Relaxed structures: Fm-3m SrSe(100) on F-43m ScPdSb(100)

2 cells of SrSe(100) on 2 of ScPdSb(100), with [010] along [001]; the film is strained by +1.2% and +1.2% in the plane and −0.1% along its normal. The learned potential PET-MAD placed the film on the substrate, for up to three pairs of terminations. DFT then relaxed up to 6 Å on each side of the interface, with the rest of the substrate held and the rest of the film rigid, and the same atoms of each slab alone.

The interface (14 Pd, 14 Sb, 14 Sc, 12 Se and 12 Sr atoms), relaxed in r2SCAN+rVV10:
66
Lattice="4.4745 4.4745 0 -4.4745 4.4745 0 0 0 51.84" pbc="T T F"
Pd -2.234 4.467 6.503
Sb 2.239 2.369 7.614
Sb 2.238 6.57 7.618
Sc 0.072 4.474 7.774
Sc 4.404 4.475 7.771
Pd 0.001 2.236 9.301
Pd 0 6.711 9.301
Sc 2.238 2.242 10.837
Sc 2.238 6.709 10.837
Sb -4.474 4.473 10.868
Sb -0.002 4.473 10.869
Pd -2.237 4.474 12.424
Pd 2.237 4.474 12.424
Sc 0 0 14.006
Sb -2.237 2.237 14.006
Sb 2.237 2.237 14.006
Sc 0 4.474 14.006
Pd 0 2.237 15.588
Pd 0 6.712 15.588
Sb 0 0 17.17
Sc -2.237 2.237 17.17
Sc 2.237 2.237 17.17
Sb 0 4.474 17.17
Pd -2.237 4.474 18.752
Pd 2.237 4.474 18.752
Sc 0 0 20.334
Sb -2.237 2.237 20.334
Sb 2.237 2.237 20.334
Sc 0 4.474 20.334
Pd 0 2.237 21.916
Pd 0 6.712 21.916
Sb 0 0.001 23.497
Sc -2.236 2.237 23.485
Sc 2.236 2.237 23.485
Sb 0 4.473 23.497
Pd -2.237 4.474 25.051
Pd 2.237 4.474 25.051
Sb -2.16 6.712 26.598
Sb 2.159 6.712 26.598
Sc -0.001 4.574 26.719
Sc -0.001 8.847 26.719
Pd -0.001 2.235 27.941
Se 0 0.061 29.72
Se 0 4.413 29.719
Sr -2.106 6.712 29.863
Sr 2.106 6.712 29.864
Sr 0 0.024 32.893
Sr 0 4.449 32.893
Se -2.219 6.711 32.929
Se 2.218 6.711 32.929
Sr 2.237 2.236 36.018
Se -0.001 4.474 36.018
Se 4.474 4.474 36.018
Sr 2.237 6.711 36.018
Se 2.237 2.236 39.139
Sr -0.001 4.474 39.139
Sr 4.474 4.474 39.139
Se 2.237 6.711 39.139
Se -0.001 0.002 42.24
Se -0.001 4.477 42.24
Sr -2.232 2.241 42.265
Sr 2.242 2.241 42.265
Sr 0.001 0.002 45.289
Sr 0.001 4.477 45.289
Se -2.238 2.24 45.37
Se 2.237 2.24 45.37

The strained slab of Fm-3m SrSe(100) alone (12 Se and 12 Sr atoms), relaxed in r2SCAN+rVV10:
24
Lattice="4.4745 4.4745 0 -4.4745 4.4745 0 0 0 28.8" pbc="T T F"
Se -4.473 4.474 6.608
Se 0 4.474 6.611
Sr -2.235 2.234 6.689
Sr -2.234 6.708 6.689
Se 2.236 2.236 9.739
Sr 0.001 4.471 9.711
Se 2.236 6.71 9.738
Sr 0.001 8.945 9.711
Se 0 4.47 12.839
Sr -2.238 6.707 12.839
Sr 2.237 6.707 12.839
Se 0 8.944 12.839
Sr 0 4.47 15.961
Se -2.238 6.707 15.961
Se 2.237 6.707 15.961
Sr 0 8.944 15.961
Sr -2.232 2.238 19.087
Se 0 4.473 19.061
Sr -2.232 6.712 19.087
Se 0 8.947 19.061
Sr -4.473 4.473 22.11
Sr 0.001 4.473 22.11
Se 2.237 2.236 22.192
Se 2.237 6.711 22.192
